Relaxed structures: SrZrO3/PbHfO3 on KTaO3(001)

Each layer is strained to the substrate's lattice, and an alloy is one ordered cell. In a superlattice, the layers' middles were held while the interfaces relaxed.

A superlattice of the two layers (Hf11O72Pb11Sr13Zr13), relaxed in r2SCAN:
120
Lattice="5.643 0 0 0 5.643 0 0 -0.1764 50.7516" pbc="T T T"
O 4.58 3.891 0.044
Pb 2.764 0.037 2.096
O 0.166 0.068 2.107
O 2.65 2.701 2.123
Pb 0.06 2.779 2.108
O 3.917 4.524 4.112
O 4.563 1.713 4.166
Hf 2.825 2.796 4.232
Hf 0.001 5.62 4.224
O 1.734 1.063 4.344
O 1.093 3.888 4.277
O 2.989 2.818 6.343
Pb 5.596 2.806 6.336
Pb 2.878 5.59 6.344
O 5.476 5.567 6.34
O 1.092 1.681 8.365
O 1.73 4.502 8.365
O 3.913 1.044 8.548
Hf 2.821 2.773 8.456
O 4.551 3.866 8.548
Hf 0 5.595 8.456
Pb 0.055 2.761 10.57
O 2.646 2.761 10.57
O 0.176 5.583 10.57
Pb 2.766 5.583 10.57
O 4.551 1.657 12.593
O 3.913 4.478 12.593
Hf 2.821 2.749 12.684
Hf 0 5.571 12.684
O 1.73 1.02 12.776
O 1.092 3.842 12.776
O 2.997 2.737 14.798
Pb 5.588 2.737 14.798
Pb 2.877 5.559 14.798
O 5.467 5.559 14.798
O 1.735 4.456 16.795
O 1.099 1.63 16.855
Hf 2.826 2.726 16.912
Hf 0.003 5.546 16.913
O 3.922 1.001 17.025
O 4.564 3.808 16.979
Pb 0.058 2.752 19.012
O 2.657 2.813 19.025
O 0.167 5.439 19.026
Pb 2.773 5.497 19.054
O 4.549 1.61 21.009
Hf 2.819 2.699 21.139
O 3.904 4.441 21.145
Hf 5.64 5.526 21.141
O 1.743 0.961 21.201
O 1.11 3.813 21.295
O 5.519 -0.008 23.243
O 2.978 2.613 23.243
Sr 2.828 5.52 23.241
Pb 5.567 2.636 23.269
O 1.765 4.459 25.263
O 1.045 1.627 25.396
Zr 2.807 2.683 25.373
O 4.573 3.742 25.449
Zr 5.63 5.503 25.371
O 3.858 0.909 25.474
Sr 0.004 2.69 27.501
O 2.719 2.734 27.485
O 0.091 5.454 27.485
Sr 2.786 5.491 27.486
O 4.581 1.625 29.528
O 1.764 0.904 29.638
Zr 2.81 2.681 29.601
O 3.856 4.455 29.564
Zr 5.634 5.496 29.6
O 1.033 3.72 29.681
O 2.908 2.661 31.716
Sr 5.612 2.666 31.719
Sr 2.833 5.502 31.714
O 5.556 5.514 31.716
O 1.045 1.628 33.779
Zr 2.821 2.672 33.83
O 1.777 4.449 33.779
Zr 0 5.494 33.83
O 3.866 0.895 33.882
O 4.598 3.717 33.882
Sr 0.019 2.669 35.946
O 2.738 2.669 35.946
O 0.083 5.49 35.946
Sr 2.802 5.49 35.946
O 4.598 1.621 38.009
O 3.866 4.442 38.009
O 1.777 0.889 38.112
Zr 2.821 2.665 38.061
O 1.045 3.71 38.112
Zr 0 5.487 38.061
O 2.905 2.662 40.176
Sr 5.624 2.662 40.176
Sr 2.841 5.484 40.176
O 5.56 5.484 40.176
O 1.042 1.616 42.232
O 1.774 4.436 42.243
O 3.864 0.882 42.337
Zr 2.819 2.659 42.29
Zr 5.641 5.483 42.292
O 4.594 3.706 42.351
O 0.09 -0.144 44.407
O 2.732 2.634 44.404
Sr 0.016 2.653 44.405
Sr 2.794 5.487 44.403
O 3.863 4.433 46.44
O 4.593 1.608 46.477
Zr 2.819 2.657 46.518
Zr 5.638 5.475 46.522
O 1.766 0.885 46.597
O 1.044 3.703 46.554
O 2.925 2.687 48.63
Sr 5.618 2.664 48.621
O 5.543 5.424 48.641
Sr 2.835 5.468 48.629
O 1.072 1.56 50.589
O 3.892 0.883 50.741
Zr 2.822 2.647 50.738
O 1.744 4.396 50.661
Hf 5.64 5.465 50.736
